Relaxed structures from a DFT study of the reaction B2H6(g) → BH3* + BH3(g) (dissociative adsorption) at the two atoms of one dimer (bare Si and bare Si) on otherwise Cl-covered Si(001)-2×1

They can include metastable forms and reference structures, such as a clean host or a free molecule. Learned potentials proposed many of the starting structures, and made any amorphous part.

A slab (B2Cl14H38Si112), relaxed in r2SCAN+rVV10 with the first 64 atoms held:
166
Lattice="15.3748 0 0 0 15.3748 0 0 0 27.5" pbc="T T F"
H 1.922 0.789 6
H 5.766 0.789 6
H 9.609 0.789 6
H 13.453 0.789 6
H 1.922 3.055 6
H 5.766 3.055 6
H 9.609 3.055 6
H 13.453 3.055 6
H 1.922 4.633 6
H 5.766 4.633 6
H 9.609 4.633 6
H 13.453 4.633 6
H 1.922 6.899 6
H 5.766 6.899 6
H 9.609 6.899 6
H 13.453 6.899 6
H 1.922 8.476 6
H 5.766 8.476 6
H 9.609 8.476 6
H 13.453 8.476 6
H 1.922 10.742 6
H 5.766 10.742 6
H 9.609 10.742 6
H 13.453 10.742 6
H 1.922 12.32 6
H 5.766 12.32 6
H 9.609 12.32 6
H 13.453 12.32 6
H 1.922 14.586 6
H 5.766 14.586 6
H 9.609 14.586 6
H 13.453 14.586 6
Si 1.922 1.922 6.968
Si 5.766 1.922 6.968
Si 9.609 1.922 6.968
Si 13.453 1.922 6.968
Si 1.922 5.766 6.968
Si 5.766 5.766 6.968
Si 9.609 5.766 6.968
Si 13.453 5.766 6.968
Si 1.922 9.609 6.968
Si 5.766 9.609 6.968
Si 9.609 9.609 6.968
Si 13.453 9.609 6.968
Si 1.922 13.453 6.968
Si 5.766 13.453 6.968
Si 9.609 13.453 6.968
Si 13.453 13.453 6.968
Si 0 1.922 8.327
Si 3.844 1.922 8.327
Si 7.687 1.922 8.327
Si 11.531 1.922 8.327
Si 0 5.766 8.327
Si 3.844 5.766 8.327
Si 7.687 5.766 8.327
Si 11.531 5.766 8.327
Si 0 9.609 8.327
Si 3.844 9.609 8.327
Si 7.687 9.609 8.327
Si 11.531 9.609 8.327
Si 0 13.453 8.327
Si 3.844 13.453 8.327
Si 7.687 13.453 8.327
Si 11.531 13.453 8.327
Si 3.877 0 9.685
Si 7.661 0 9.686
Si 11.562 0 9.685
Si 15.345 0 9.683
Si 3.874 3.844 9.685
Si 7.655 3.842 9.68
Si 11.563 3.842 9.683
Si 15.336 3.846 9.688
Si 3.874 7.687 9.683
Si 7.665 7.687 9.683
Si 11.566 7.687 9.684
Si 15.341 7.687 9.684
Si 3.874 11.53 9.686
Si 7.655 11.533 9.679
Si 11.563 11.532 9.682
Si 15.338 11.529 9.688
Si 1.923 -0.001 10.963
Si 9.612 0.001 10.971
Si 1.919 3.843 10.962
Si 9.606 3.837 10.954
Si 1.92 7.687 10.962
Si 9.615 7.688 10.965
Si 1.92 11.53 10.963
Si 9.606 11.539 10.953
Si 5.77 0 11.121
Si 13.455 0.001 11.118
Si 5.768 3.844 11.119
Si 13.445 3.854 11.131
Si 5.771 7.688 11.111
Si 13.455 7.687 11.124
Si 5.769 11.531 11.12
Si 13.446 11.521 11.13
Si 1.922 1.921 12.285
Si 9.616 1.925 12.289
Si 1.917 5.765 12.284
Si 9.647 5.755 12.275
Si 1.919 9.607 12.286
Si 9.645 9.621 12.273
Si 1.923 13.452 12.286
Si 9.616 13.451 12.289
Si 5.77 1.923 12.519
Si 13.452 1.923 12.515
Si 5.77 5.772 12.512
Si 13.424 5.776 12.537
Si 5.771 9.603 12.514
Si 13.427 9.599 12.534
Si 5.771 13.451 12.52
Si 13.455 13.453 12.513
Si 7.798 5.751 13.746
Si 7.799 9.628 13.749
Si 0.093 1.922 13.766
Si 3.753 1.921 13.766
Si 7.786 1.924 13.771
Si 11.444 1.933 13.775
Si 0.083 5.767 13.763
Si 3.751 5.763 13.76
Si 11.414 5.861 13.812
Si 11.416 9.515 13.804
Si 0.085 9.606 13.764
Si 3.753 9.607 13.764
Si 11.447 13.447 13.771
Si 0.094 13.451 13.767
Si 3.754 13.452 13.766
Si 7.787 13.452 13.773
Si 8.722 7.69 14.7
Si 0.713 -0.001 14.979
Si 3.132 -0.001 14.979
Si 8.41 0.001 14.982
Si 10.829 0.001 14.98
Si 0.71 3.847 14.976
Si 3.13 3.843 14.975
Si 8.433 3.848 14.968
Si 10.851 3.881 14.967
Si 0.708 7.687 14.978
Si 3.128 7.684 14.969
Si 0.713 11.527 14.978
Si 3.133 11.529 14.976
Si 8.445 11.53 14.968
Si 10.861 11.496 14.957
Si 11.01 7.691 15.298
H 7.75 7.628 16.274
Cl 0.013 -0.001 16.916
Cl 3.837 -0.001 16.915
Cl 7.706 0 16.92
Cl 11.527 0 16.919
Cl 0.016 3.841 16.916
Cl 3.835 3.845 16.913
Cl 7.692 3.893 16.905
Cl 11.517 3.881 16.923
Cl 3.856 7.668 16.906
Cl 15.372 7.686 16.913
Cl 0.022 11.531 16.918
Cl 3.848 11.521 16.911
Cl 7.752 11.473 16.919
Cl 11.529 11.49 16.912
B 7.608 7.89 17.481
H 6.698 8.599 17.737
H 8.732 8.326 17.947
H 9.577 6.458 18.141
H 7.537 6.749 18.087
B 8.716 7.144 18.576
H 8.564 7.358 19.733

A slab (B2Cl14H38Si112), relaxed in r2SCAN+rVV10 with the first 64 atoms held:
166
Lattice="15.3748 0 0 0 15.3748 0 0 0 27.5" pbc="T T F"
H 1.922 0.789 6
H 5.766 0.789 6
H 9.609 0.789 6
H 13.453 0.789 6
H 1.922 3.055 6
H 5.766 3.055 6
H 9.609 3.055 6
H 13.453 3.055 6
H 1.922 4.633 6
H 5.766 4.633 6
H 9.609 4.633 6
H 13.453 4.633 6
H 1.922 6.899 6
H 5.766 6.899 6
H 9.609 6.899 6
H 13.453 6.899 6
H 1.922 8.476 6
H 5.766 8.476 6
H 9.609 8.476 6
H 13.453 8.476 6
H 1.922 10.742 6
H 5.766 10.742 6
H 9.609 10.742 6
H 13.453 10.742 6
H 1.922 12.32 6
H 5.766 12.32 6
H 9.609 12.32 6
H 13.453 12.32 6
H 1.922 14.586 6
H 5.766 14.586 6
H 9.609 14.586 6
H 13.453 14.586 6
Si 1.922 1.922 6.968
Si 5.766 1.922 6.968
Si 9.609 1.922 6.968
Si 13.453 1.922 6.968
Si 1.922 5.766 6.968
Si 5.766 5.766 6.968
Si 9.609 5.766 6.968
Si 13.453 5.766 6.968
Si 1.922 9.609 6.968
Si 5.766 9.609 6.968
Si 9.609 9.609 6.968
Si 13.453 9.609 6.968
Si 1.922 13.453 6.968
Si 5.766 13.453 6.968
Si 9.609 13.453 6.968
Si 13.453 13.453 6.968
Si 0 1.922 8.327
Si 3.844 1.922 8.327
Si 7.687 1.922 8.327
Si 11.531 1.922 8.327
Si 0 5.766 8.327
Si 3.844 5.766 8.327
Si 7.687 5.766 8.327
Si 11.531 5.766 8.327
Si 0 9.609 8.327
Si 3.844 9.609 8.327
Si 7.687 9.609 8.327
Si 11.531 9.609 8.327
Si 0 13.453 8.327
Si 3.844 13.453 8.327
Si 7.687 13.453 8.327
Si 11.531 13.453 8.327
Si 3.874 0 9.683
Si 7.657 0 9.685
Si 11.557 0 9.686
Si 15.342 0 9.686
Si 3.88 3.845 9.687
Si 7.655 3.842 9.682
Si 11.564 3.841 9.679
Si 15.344 3.844 9.685
Si 3.877 7.688 9.684
Si 7.652 7.688 9.683
Si 11.554 7.688 9.683
Si 15.345 7.687 9.684
Si 3.882 11.529 9.688
Si 7.656 11.532 9.683
Si 11.564 11.533 9.68
Si 15.345 11.53 9.686
Si 1.921 0.001 10.963
Si 9.607 0 10.972
Si 1.924 3.845 10.963
Si 9.612 3.834 10.951
Si 1.923 7.688 10.962
Si 9.604 7.688 10.964
Si 1.925 11.532 10.962
Si 9.613 11.539 10.954
Si 5.764 -0.001 11.118
Si 13.448 0 11.121
Si 13.45 3.844 11.12
Si 5.772 3.853 11.128
Si 5.763 7.688 11.123
Si 13.448 7.688 11.112
Si 5.773 11.522 11.13
Si 13.45 11.531 11.121
Si 1.921 1.923 12.286
Si 9.603 1.925 12.291
Si 1.925 5.767 12.285
Si 9.573 5.753 12.27
Si 1.926 9.61 12.284
Si 9.573 9.62 12.275
Si 1.922 13.453 12.285
Si 9.603 13.45 12.29
Si 5.764 1.922 12.513
Si 13.448 1.924 12.52
Si 5.791 5.775 12.531
Si 13.448 5.773 12.513
Si 5.794 9.6 12.535
Si 13.448 9.602 12.515
Si 5.766 13.452 12.515
Si 13.448 13.452 12.52
Si 11.418 5.748 13.744
Si 0.091 1.922 13.766
Si 3.75 1.923 13.766
Si 7.771 1.929 13.773
Si 11.433 1.925 13.776
Si 0.092 5.767 13.764
Si 3.76 5.767 13.762
Si 7.802 5.858 13.798
Si 7.804 9.517 13.808
Si 0.093 9.61 13.762
Si 3.761 9.608 13.762
Si 11.42 9.622 13.752
Si 7.774 13.443 13.775
Si 0.091 13.454 13.766
Si 3.751 13.453 13.766
Si 11.433 13.451 13.773
Si 10.493 7.682 14.702
Si 0.712 0.001 14.979
Si 3.131 0 14.979
Si 8.389 0 14.98
Si 10.808 0.001 14.984
Si 0.712 3.845 14.976
Si 3.131 3.848 14.977
Si 10.774 3.849 14.967
Si 8.358 3.881 14.957
Si 0.72 7.69 14.97
Si 3.139 7.688 14.975
Si 0.714 11.531 14.975
Si 3.133 11.528 14.976
Si 8.365 11.495 14.966
Si 10.783 11.528 14.97
Si 8.203 7.683 15.289
H 11.465 7.682 16.292
Cl 0.007 0 16.915
Cl 3.831 0.001 16.916
Cl 7.692 0.002 16.92
Cl 11.511 0.003 16.922
Cl 3.825 3.844 16.917
Cl -0.001 3.851 16.911
Cl 7.691 3.892 16.914
Cl 11.472 3.922 16.917
Cl 0.002 7.702 16.91
Cl 3.854 7.688 16.909
Cl 0.007 11.53 16.913
Cl 3.827 11.532 16.916
Cl 7.694 11.496 16.92
Cl 11.519 11.477 16.909
B 11.612 7.495 17.512
H 12.564 6.857 17.804
H 10.514 7.011 17.993
H 11.61 8.662 18.068
H 9.555 8.833 18.092
B 10.451 8.221 18.565
H 10.602 8.073 19.732

A slab (B2Cl14H38Si112), relaxed in r2SCAN+rVV10 with the first 64 atoms held:
166
Lattice="15.3748 0 0 0 15.3748 0 0 0 27.5" pbc="T T F"
H 1.922 0.789 6
H 5.766 0.789 6
H 9.609 0.789 6
H 13.453 0.789 6
H 1.922 3.055 6
H 5.766 3.055 6
H 9.609 3.055 6
H 13.453 3.055 6
H 1.922 4.633 6
H 5.766 4.633 6
H 9.609 4.633 6
H 13.453 4.633 6
H 1.922 6.899 6
H 5.766 6.899 6
H 9.609 6.899 6
H 13.453 6.899 6
H 1.922 8.476 6
H 5.766 8.476 6
H 9.609 8.476 6
H 13.453 8.476 6
H 1.922 10.742 6
H 5.766 10.742 6
H 9.609 10.742 6
H 13.453 10.742 6
H 1.922 12.32 6
H 5.766 12.32 6
H 9.609 12.32 6
H 13.453 12.32 6
H 1.922 14.586 6
H 5.766 14.586 6
H 9.609 14.586 6
H 13.453 14.586 6
Si 1.922 1.922 6.968
Si 5.766 1.922 6.968
Si 9.609 1.922 6.968
Si 13.453 1.922 6.968
Si 1.922 5.766 6.968
Si 5.766 5.766 6.968
Si 9.609 5.766 6.968
Si 13.453 5.766 6.968
Si 1.922 9.609 6.968
Si 5.766 9.609 6.968
Si 9.609 9.609 6.968
Si 13.453 9.609 6.968
Si 1.922 13.453 6.968
Si 5.766 13.453 6.968
Si 9.609 13.453 6.968
Si 13.453 13.453 6.968
Si 0 1.922 8.327
Si 3.844 1.922 8.327
Si 7.687 1.922 8.327
Si 11.531 1.922 8.327
Si 0 5.766 8.327
Si 3.844 5.766 8.327
Si 7.687 5.766 8.327
Si 11.531 5.766 8.327
Si 0 9.609 8.327
Si 3.844 9.609 8.327
Si 7.687 9.609 8.327
Si 11.531 9.609 8.327
Si 0 13.453 8.327
Si 3.844 13.453 8.327
Si 7.687 13.453 8.327
Si 11.531 13.453 8.327
Si 3.876 0 9.687
Si 7.66 0 9.687
Si 11.562 0 9.686
Si 15.345 0 9.684
Si 3.873 3.843 9.684
Si 7.65 3.84 9.676
Si 11.564 3.842 9.681
Si 15.338 3.845 9.687
Si 3.876 7.687 9.684
Si 7.667 7.688 9.687
Si 11.566 7.687 9.685
Si 15.343 7.687 9.685
Si 3.872 11.531 9.685
Si 7.651 11.534 9.677
Si 11.563 11.532 9.682
Si 15.338 11.529 9.688
Si 9.603 3.829 10.944
Si 9.603 11.545 10.946
Si 1.922 -0.001 10.966
Si 9.611 0 10.971
Si 1.92 3.842 10.963
Si 1.923 7.687 10.962
Si 9.619 7.689 10.974
Si 1.919 11.531 10.964
Si 5.769 0 11.123
Si 13.455 0 11.118
Si 5.766 3.841 11.118
Si 13.447 3.851 11.129
Si 5.773 7.687 11.115
Si 13.455 7.688 11.126
Si 5.766 11.533 11.119
Si 13.447 11.524 11.13
Si 1.922 1.921 12.288
Si 9.614 1.925 12.288
Si 9.64 5.744 12.272
Si 1.923 5.764 12.283
Si 1.922 9.608 12.285
Si 9.642 9.631 12.276
Si 1.921 13.451 12.289
Si 9.613 13.451 12.288
Si 5.769 1.923 12.521
Si 13.455 1.922 12.516
Si 5.766 5.768 12.513
Si 13.437 5.773 12.534
Si 5.767 9.607 12.513
Si 13.437 9.602 12.536
Si 5.769 13.451 12.522
Si 13.454 13.453 12.516
Si 0.093 1.922 13.77
Si 3.751 1.922 13.769
Si 7.786 1.923 13.772
Si 11.444 1.927 13.771
Si 7.786 5.728 13.759
Si 0.093 5.767 13.762
Si 3.752 5.763 13.766
Si 11.42 5.824 13.798
Si 0.092 9.605 13.765
Si 3.752 9.61 13.766
Si 7.787 9.648 13.762
Si 11.422 9.554 13.804
Si 0.092 13.45 13.772
Si 11.443 13.45 13.77
Si 3.751 13.452 13.769
Si 7.785 13.451 13.773
Si 8.771 7.687 14.544
Si 0.712 -0.001 14.982
Si 3.132 0 14.982
Si 8.407 0 14.982
Si 10.825 0.001 14.979
Si 0.709 3.847 14.981
Si 3.129 3.843 14.982
Si 8.437 3.833 14.987
Si 10.854 3.865 14.976
Si 0.72 7.684 14.978
Si 3.14 7.686 14.977
Si 0.71 11.524 14.983
Si 3.13 11.531 14.982
Si 8.438 11.542 14.993
Si 10.855 11.516 14.981
Si 10.973 7.688 15.211
Cl 0.012 -0.002 16.918
Cl 3.838 0.001 16.916
Cl 7.703 0 16.918
Cl 11.526 0.007 16.915
Cl 3.83 3.843 16.918
Cl 0.005 3.855 16.915
Cl 7.707 3.883 16.914
Cl 11.54 3.882 16.923
Cl 0.005 7.671 16.906
Cl 3.875 7.686 16.903
Cl 0.005 11.508 16.918
Cl 3.837 11.531 16.916
Cl 7.718 11.491 16.922
Cl 11.536 11.515 16.924
H 12.106 6.735 18.183
H 12.752 8.671 18.194
B 12.009 7.921 18.739
H 10.862 8.188 18.902
H 13.759 6.112 19.197
B 12.615 6.393 19.347
H 11.86 5.66 19.899
H 12.54 7.581 19.898

A slab (BCl14H35Si112), relaxed in r2SCAN+rVV10 with the first 64 atoms held:
162
Lattice="15.3748 0 0 0 15.3748 0 0 0 27.5" pbc="T T F"
H 1.922 0.789 6
H 5.766 0.789 6
H 9.609 0.789 6
H 13.453 0.789 6
H 1.922 3.055 6
H 5.766 3.055 6
H 9.609 3.055 6
H 13.453 3.055 6
H 1.922 4.633 6
H 5.766 4.633 6
H 9.609 4.633 6
H 13.453 4.633 6
H 1.922 6.899 6
H 5.766 6.899 6
H 9.609 6.899 6
H 13.453 6.899 6
H 1.922 8.476 6
H 5.766 8.476 6
H 9.609 8.476 6
H 13.453 8.476 6
H 1.922 10.742 6
H 5.766 10.742 6
H 9.609 10.742 6
H 13.453 10.742 6
H 1.922 12.32 6
H 5.766 12.32 6
H 9.609 12.32 6
H 13.453 12.32 6
H 1.922 14.586 6
H 5.766 14.586 6
H 9.609 14.586 6
H 13.453 14.586 6
Si 1.922 1.922 6.968
Si 5.766 1.922 6.968
Si 9.609 1.922 6.968
Si 13.453 1.922 6.968
Si 1.922 5.766 6.968
Si 5.766 5.766 6.968
Si 9.609 5.766 6.968
Si 13.453 5.766 6.968
Si 1.922 9.609 6.968
Si 5.766 9.609 6.968
Si 9.609 9.609 6.968
Si 13.453 9.609 6.968
Si 1.922 13.453 6.968
Si 5.766 13.453 6.968
Si 9.609 13.453 6.968
Si 13.453 13.453 6.968
Si 0 1.922 8.327
Si 3.844 1.922 8.327
Si 7.687 1.922 8.327
Si 11.531 1.922 8.327
Si 0 5.766 8.327
Si 3.844 5.766 8.327
Si 7.687 5.766 8.327
Si 11.531 5.766 8.327
Si 0 9.609 8.327
Si 3.844 9.609 8.327
Si 7.687 9.609 8.327
Si 11.531 9.609 8.327
Si 0 13.453 8.327
Si 3.844 13.453 8.327
Si 7.687 13.453 8.327
Si 11.531 13.453 8.327
Si 3.875 0 9.684
Si 7.659 0 9.686
Si 11.559 0 9.686
Si 15.343 0 9.685
Si 3.877 3.844 9.686
Si 7.652 3.84 9.678
Si 11.566 3.84 9.677
Si 15.345 3.844 9.684
Si 3.878 7.687 9.687
Si 7.661 7.687 9.689
Si 11.552 7.687 9.689
Si 15.341 7.687 9.687
Si 3.877 11.53 9.686
Si 7.652 11.534 9.677
Si 11.566 11.534 9.677
Si 15.345 11.531 9.684
Si 9.61 3.83 10.94
Si 9.61 11.545 10.94
Si 1.922 0 10.964
Si 9.609 0 10.972
Si 1.923 3.843 10.963
Si 1.922 7.687 10.963
Si 9.606 7.687 10.985
Si 1.923 11.531 10.963
Si 5.766 0 11.119
Si 13.45 0 11.121
Si 5.769 3.847 11.123
Si 13.452 3.843 11.118
Si 5.77 7.687 11.126
Si 13.445 7.687 11.121
Si 5.769 11.528 11.123
Si 13.452 11.532 11.118
Si 1.922 1.922 12.286
Si 9.608 1.927 12.287
Si 9.597 5.732 12.273
Si 1.923 5.766 12.285
Si 1.923 9.609 12.285
Si 9.597 9.642 12.273
Si 9.608 13.448 12.287
Si 1.922 13.453 12.286
Si 5.766 1.922 12.516
Si 13.45 1.923 12.519
Si 5.779 5.766 12.528
Si 13.45 5.764 12.519
Si 5.779 9.609 12.528
Si 13.45 9.611 12.519
Si 5.766 13.452 12.516
Si 13.45 13.452 12.519
Si 0.092 1.921 13.767
Si 3.751 1.922 13.767
Si 7.779 1.923 13.769
Si 11.435 1.923 13.773
Si 11.423 5.719 13.758
Si 0.093 5.765 13.766
Si 3.753 5.766 13.766
Si 7.799 5.762 13.782
Si 0.093 9.61 13.766
Si 3.753 9.609 13.766
Si 7.799 9.612 13.782
Si 11.423 9.655 13.758
Si 0.092 13.453 13.767
Si 3.751 13.453 13.767
Si 7.779 13.451 13.769
Si 11.435 13.451 13.773
Si 10.677 7.688 14.768
Si 0.712 0 14.98
Si 3.131 0 14.981
Si 8.397 0 14.977
Si 10.815 0 14.98
Si 0.713 3.843 14.979
Si 3.131 3.845 14.979
Si 8.385 3.838 14.998
Si 10.802 3.829 15.005
Si 0.71 7.687 14.979
Si 3.133 7.687 14.981
Si 8.326 7.687 15.013
Si 0.713 11.531 14.979
Si 3.131 11.53 14.98
Si 8.385 11.536 14.998
Si 10.801 11.545 15.005
H 10.884 7.688 16.352
B 9.485 7.688 16.686
Cl 0.006 -0.001 16.915
Cl 3.834 0 16.916
Cl 7.695 -0.001 16.913
Cl 11.515 0 16.916
Cl 0.01 3.842 16.915
Cl 3.827 3.843 16.917
Cl 7.667 3.851 16.929
Cl 11.529 3.877 16.932
Cl 3.867 7.687 16.907
Cl 15.342 7.687 16.904
Cl 0.011 11.531 16.915
Cl 3.827 11.532 16.917
Cl 7.665 11.522 16.928
Cl 11.529 11.499 16.932
H 9.5 6.644 17.27
H 9.499 8.733 17.268

A slab (BCl14H35Si112), relaxed in r2SCAN+rVV10 with the first 64 atoms held:
162
Lattice="15.3748 0 0 0 15.3748 0 0 0 27.5" pbc="T T F"
H 1.922 0.789 6
H 5.766 0.789 6
H 9.609 0.789 6
H 13.453 0.789 6
H 1.922 3.055 6
H 5.766 3.055 6
H 9.609 3.055 6
H 13.453 3.055 6
H 1.922 4.633 6
H 5.766 4.633 6
H 9.609 4.633 6
H 13.453 4.633 6
H 1.922 6.899 6
H 5.766 6.899 6
H 9.609 6.899 6
H 13.453 6.899 6
H 1.922 8.476 6
H 5.766 8.476 6
H 9.609 8.476 6
H 13.453 8.476 6
H 1.922 10.742 6
H 5.766 10.742 6
H 9.609 10.742 6
H 13.453 10.742 6
H 1.922 12.32 6
H 5.766 12.32 6
H 9.609 12.32 6
H 13.453 12.32 6
H 1.922 14.586 6
H 5.766 14.586 6
H 9.609 14.586 6
H 13.453 14.586 6
Si 1.922 1.922 6.968
Si 5.766 1.922 6.968
Si 9.609 1.922 6.968
Si 13.453 1.922 6.968
Si 1.922 5.766 6.968
Si 5.766 5.766 6.968
Si 9.609 5.766 6.968
Si 13.453 5.766 6.968
Si 1.922 9.609 6.968
Si 5.766 9.609 6.968
Si 9.609 9.609 6.968
Si 13.453 9.609 6.968
Si 1.922 13.453 6.968
Si 5.766 13.453 6.968
Si 9.609 13.453 6.968
Si 13.453 13.453 6.968
Si 0 1.922 8.327
Si 3.844 1.922 8.327
Si 7.687 1.922 8.327
Si 11.531 1.922 8.327
Si 0 5.766 8.327
Si 3.844 5.766 8.327
Si 7.687 5.766 8.327
Si 11.531 5.766 8.327
Si 0 9.609 8.327
Si 3.844 9.609 8.327
Si 7.687 9.609 8.327
Si 11.531 9.609 8.327
Si 0 13.453 8.327
Si 3.844 13.453 8.327
Si 7.687 13.453 8.327
Si 11.531 13.453 8.327
Si 3.877 0 9.687
Si 7.658 0 9.684
Si 11.563 0 9.685
Si 15.346 0 9.682
Si 3.868 3.842 9.681
Si 7.654 3.843 9.681
Si 11.562 3.845 9.687
Si 15.339 3.844 9.685
Si 3.873 7.687 9.682
Si 7.667 7.687 9.687
Si 11.571 7.687 9.685
Si 15.343 7.687 9.684
Si 3.868 11.533 9.681
Si 7.653 11.532 9.681
Si 11.562 11.529 9.687
Si 15.339 11.53 9.685
Si 1.923 0 10.964
Si 9.609 0 10.965
Si 1.918 3.842 10.963
Si 9.602 3.84 10.962
Si 1.922 7.687 10.963
Si 9.622 7.688 10.971
Si 1.918 11.532 10.963
Si 9.602 11.535 10.961
Si 5.771 0 11.124
Si 13.457 0 11.117
Si 5.761 3.834 11.11
Si 13.451 3.849 11.127
Si 5.77 7.687 11.11
Si 13.459 7.687 11.127
Si 5.761 11.541 11.11
Si 13.451 11.525 11.127
Si 1.922 1.921 12.286
Si 9.611 1.922 12.288
Si 1.919 5.765 12.283
Si 9.655 5.763 12.297
Si 1.919 9.61 12.283
Si 9.654 9.612 12.296
Si 1.922 13.453 12.287
Si 9.611 13.453 12.288
Si 5.771 1.923 12.523
Si 13.456 1.921 12.513
Si 5.748 5.759 12.495
Si 13.445 5.769 12.531
Si 5.749 9.615 12.495
Si 13.445 9.606 12.531
Si 5.771 13.451 12.523
Si 13.456 13.454 12.513
Si 7.755 5.711 13.748
Si 7.755 9.663 13.748
Si 0.094 1.922 13.769
Si 3.752 1.921 13.766
Si 7.788 1.926 13.778
Si 11.443 1.924 13.762
Si 0.095 5.768 13.769
Si 3.747 5.762 13.763
Si 11.45 5.818 13.818
Si 0.095 9.606 13.769
Si 3.747 9.613 13.763
Si 11.449 9.558 13.817
Si 7.788 13.448 13.778
Si 0.094 13.452 13.769
Si 3.752 13.454 13.766
Si 11.443 13.451 13.762
Si 8.674 7.686 14.513
Si 0.713 0 14.982
Si 3.133 0 14.981
Si 8.411 -0.001 14.986
Si 10.831 0 14.977
Si 0.714 3.845 14.983
Si 3.133 3.841 14.979
Si 8.452 3.836 14.999
Si 10.871 3.855 14.984
Si 0.72 7.687 14.987
Si 3.142 7.687 14.975
Si 0.714 11.529 14.983
Si 3.133 11.534 14.98
Si 8.452 11.538 15
Si 10.872 11.52 14.984
Si 10.928 7.688 15.199
Cl 0.013 -0.001 16.917
Cl 3.841 0.001 16.913
Cl 7.711 0 16.922
Cl 11.534 0.001 16.91
Cl 0.025 3.844 16.92
Cl 3.846 3.845 16.91
Cl 11.587 3.794 16.907
Cl 7.725 3.896 16.921
Cl 0.008 7.686 16.913
Cl 3.893 7.687 16.894
Cl 0.025 11.529 16.92
Cl 3.846 11.531 16.91
Cl 7.725 11.479 16.921
Cl 11.588 11.584 16.906
B 10.971 7.709 17.231
H 10.413 6.676 17.516
H 12.155 7.749 17.477
H 10.357 8.719 17.489

A slab (BCl14H35Si112), relaxed in r2SCAN+rVV10 with the first 64 atoms held:
162
Lattice="15.3748 0 0 0 15.3748 0 0 0 27.5" pbc="T T F"
H 1.922 0.789 6
H 5.766 0.789 6
H 9.609 0.789 6
H 13.453 0.789 6
H 1.922 3.055 6
H 5.766 3.055 6
H 9.609 3.055 6
H 13.453 3.055 6
H 1.922 4.633 6
H 5.766 4.633 6
H 9.609 4.633 6
H 13.453 4.633 6
H 1.922 6.899 6
H 5.766 6.899 6
H 9.609 6.899 6
H 13.453 6.899 6
H 1.922 8.476 6
H 5.766 8.476 6
H 9.609 8.476 6
H 13.453 8.476 6
H 1.922 10.742 6
H 5.766 10.742 6
H 9.609 10.742 6
H 13.453 10.742 6
H 1.922 12.32 6
H 5.766 12.32 6
H 9.609 12.32 6
H 13.453 12.32 6
H 1.922 14.586 6
H 5.766 14.586 6
H 9.609 14.586 6
H 13.453 14.586 6
Si 1.922 1.922 6.968
Si 5.766 1.922 6.968
Si 9.609 1.922 6.968
Si 13.453 1.922 6.968
Si 1.922 5.766 6.968
Si 5.766 5.766 6.968
Si 9.609 5.766 6.968
Si 13.453 5.766 6.968
Si 1.922 9.609 6.968
Si 5.766 9.609 6.968
Si 9.609 9.609 6.968
Si 13.453 9.609 6.968
Si 1.922 13.453 6.968
Si 5.766 13.453 6.968
Si 9.609 13.453 6.968
Si 13.453 13.453 6.968
Si 0 1.922 8.327
Si 3.844 1.922 8.327
Si 7.687 1.922 8.327
Si 11.531 1.922 8.327
Si 0 5.766 8.327
Si 3.844 5.766 8.327
Si 7.687 5.766 8.327
Si 11.531 5.766 8.327
Si 0 9.609 8.327
Si 3.844 9.609 8.327
Si 7.687 9.609 8.327
Si 11.531 9.609 8.327
Si 0 13.453 8.327
Si 3.844 13.453 8.327
Si 7.687 13.453 8.327
Si 11.531 13.453 8.327
Si 3.875 0 9.684
Si 7.659 0 9.686
Si 11.559 0 9.686
Si 15.343 0 9.685
Si 3.877 3.844 9.686
Si 7.652 3.84 9.678
Si 11.566 3.84 9.677
Si 15.345 3.844 9.684
Si 3.878 7.687 9.687
Si 7.661 7.687 9.689
Si 11.552 7.687 9.689
Si 15.341 7.687 9.687
Si 3.877 11.53 9.686
Si 7.652 11.534 9.678
Si 11.566 11.534 9.677
Si 15.345 11.531 9.684
Si 9.61 3.83 10.94
Si 9.61 11.544 10.94
Si 1.922 0 10.964
Si 9.609 0 10.972
Si 1.923 3.844 10.964
Si 1.922 7.687 10.963
Si 9.607 7.687 10.985
Si 1.923 11.531 10.964
Si 5.766 0 11.119
Si 13.45 0 11.121
Si 5.769 3.847 11.123
Si 13.452 3.843 11.118
Si 5.77 7.687 11.126
Si 13.446 7.687 11.121
Si 5.769 11.528 11.123
Si 13.452 11.532 11.118
Si 1.922 1.922 12.286
Si 9.608 1.927 12.287
Si 9.597 5.733 12.273
Si 1.923 5.766 12.285
Si 1.923 9.609 12.285
Si 9.597 9.642 12.273
Si 9.608 13.448 12.287
Si 1.922 13.453 12.286
Si 5.766 1.922 12.516
Si 13.451 1.923 12.519
Si 5.778 5.766 12.528
Si 13.45 5.764 12.519
Si 5.779 9.609 12.528
Si 13.45 9.611 12.518
Si 5.766 13.452 12.516
Si 13.451 13.452 12.519
Si 0.093 1.921 13.767
Si 3.751 1.922 13.767
Si 7.779 1.923 13.77
Si 11.436 1.923 13.774
Si 11.424 5.72 13.758
Si 0.093 5.764 13.766
Si 3.753 5.766 13.767
Si 7.799 5.762 13.783
Si 0.093 9.61 13.766
Si 3.753 9.608 13.767
Si 7.799 9.612 13.782
Si 11.423 9.655 13.757
Si 0.092 13.453 13.767
Si 3.751 13.453 13.768
Si 7.779 13.451 13.769
Si 11.435 13.451 13.773
Si 10.683 7.688 14.772
Si 0.712 0 14.98
Si 3.131 0 14.981
Si 8.397 0 14.978
Si 10.815 0 14.98
Si 0.713 3.843 14.979
Si 3.131 3.845 14.98
Si 8.385 3.838 14.999
Si 10.802 3.83 15.005
Si 0.709 7.687 14.979
Si 3.132 7.687 14.981
Si 8.332 7.687 15.01
Si 0.713 11.531 14.979
Si 3.131 11.53 14.98
Si 8.385 11.536 14.999
Si 10.802 11.545 15.005
H 10.891 7.688 16.352
B 9.479 7.689 16.688
Cl 0.007 -0.001 16.915
Cl 3.834 0 16.916
Cl 7.695 -0.001 16.914
Cl 11.516 0 16.917
Cl 0.01 3.842 16.915
Cl 3.827 3.843 16.917
Cl 7.667 3.85 16.929
Cl 11.528 3.879 16.932
Cl 3.865 7.688 16.908
Cl 15.339 7.687 16.903
Cl 0.011 11.531 16.915
Cl 3.827 11.532 16.918
Cl 7.667 11.523 16.929
Cl 11.53 11.497 16.932
H 9.501 6.645 17.271
H 9.499 8.735 17.267
